Relaxed point defects in Ba10CuB5N12 (Imma)

Each is one defect in a periodic cell, named by the atoms that it adds and removes. Nearby atoms may have rearranged, and its site needn't be the most stable one. Unless it was free, the lattice is the bulk crystal's, which may come from another functional.

One Ba vacancy (B20Ba39Cu4N48, net moment 2 μB), relaxed in r2SCAN+rVV10:
111
Lattice="0 -11.6326 0 0 -23.2651 -11.6948 16.1846 -23.2651 0" pbc="T T T"
B 12.174 -46.525 -11.677
B 8.161 -40.687 -11.671
B 4.081 -40.623 -11.66
Cu 0.059 -34.873 -11.681
B 8.124 -34.903 -11.674
Cu 0.034 -29.083 -11.694
Ba 14.276 -43.726 -11.55
Ba 6.101 -37.604 -11.618
B 4.082 -34.901 -11.582
N 8.178 -41.878 -11.049
N 12.223 -39.631 -10.855
N 4.168 -27.975 -10.771
N 12.116 -47.372 -10.621
N 4.03 -35.797 -10.567
N 8.055 -34.091 -10.607
N 0.121 -30.451 -10.546
N 15.938 -45.62 -10.193
Ba 14.309 -40.716 -8.976
Ba 8.021 -31.955 -8.964
N 10.805 -43.722 -8.89
Ba 10.188 -40.785 -8.937
N 5.373 -31.799 -8.905
Ba 2.101 -29.215 -8.923
B 16.175 -49.487 -8.768
B 12.143 -43.618 -8.761
N 9.459 -37.799 -8.795
Ba 12.143 -37.801 -8.761
B 8.11 -37.748 -8.754
B 4.051 -31.985 -8.761
Ba 6.181 -29.004 -8.768
N 1.339 -26.281 -8.803
Ba 4.05 -26.169 -8.761
Ba 1.919 -23.334 -8.754
N 14.826 -49.436 -8.727
N 6.762 -37.689 -8.718
Ba 14.097 -46.449 -8.586
N 13.481 -43.513 -8.632
Ba 5.998 -34.754 -8.598
N 2.728 -32.171 -8.617
Ba 0.08 -20.383 -8.559
Ba 9.975 -34.887 -8.547
N 8.347 -29.983 -7.328
N 7.981 -33.519 -6.976
N 4.071 -28.173 -6.954
N 12.17 -39.864 -6.902
N 0.045 -18.247 -6.916
N 3.934 -24.362 -6.751
N 12.063 -35.972 -6.667
N 16.109 -45.357 -6.473
Ba 10.011 -31.877 -5.972
B 16.125 -34.915 -5.851
B 4.019 -29.069 -5.94
B 4.021 -23.346 -5.862
Ba 2.001 -14.733 -5.903
Ba 14.177 -43.348 -5.807
B 16.162 -40.7 -5.848
Ba 14.084 -37.961 -5.808
B 12.144 -34.913 -5.825
Cu 8.043 -29.097 -5.841
B 12.112 -29.078 -5.846
Ba 9.977 -26.329 -5.778
Cu 8.068 -23.255 -5.829
Ba 6.075 -26.118 -5.679
Ba 6.043 -20.362 -5.721
Ba 2.197 -20.41 -5.611
N 16.107 -36.105 -5.228
N 12.217 -33.857 -4.982
N 4.129 -22.326 -4.991
N 3.946 -18.313 -4.922
N 16.081 -39.885 -4.782
N 12.08 -29.926 -4.791
N 8.181 -24.634 -4.703
N 7.81 -28.161 -4.375
Ba 10.134 -23.372 -3.178
Ba 14.349 -34.828 -3.059
N 2.753 -14.82 -3.119
Ba 0.088 -14.503 -3.094
N 13.487 -26.051 -2.958
Ba 5.811 -17.613 -2.997
Ba 12.143 -31.985 -2.914
B 16.155 -31.983 -2.904
N 14.804 -31.905 -2.911
N 10.8 -26.286 -2.87
B 12.143 -26.169 -2.914
Ba 6.091 -23.078 -2.95
B 8.132 -20.355 -2.923
N 9.483 -20.432 -2.916
N 6.79 -20.275 -2.921
Ba 2.012 -17.627 -2.877
B 4.051 -14.536 -2.913
N 1.313 -8.798 -2.906
Ba 9.938 -29.142 -2.769
Ba 2.292 -11.459 -2.83
Ba 8.014 -26.202 -2.733
N 5.348 -14.251 -2.708
Ba 14.153 -28.966 -2.649
N 0.292 -12.544 -1.452
N 16.105 -27.703 -1.125
N 8.206 -24.085 -1.046
N 12.206 -22.411 -1.037
N 4.156 -10.759 -0.904
N 12.069 -30.113 -0.845
N 3.973 -18.379 -0.837
N 8.178 -16.233 -0.599
Ba 5.905 -20.295 -0.216
Ba 2.026 -14.586 -0.148
Ba 2.059 -8.71 -0.106
B 12.142 -29.057 -0.002
Ba 10.202 -26.009 -0.02
Ba 14.31 -26.008 -0.048
Ba 10.109 -20.622 -0.02
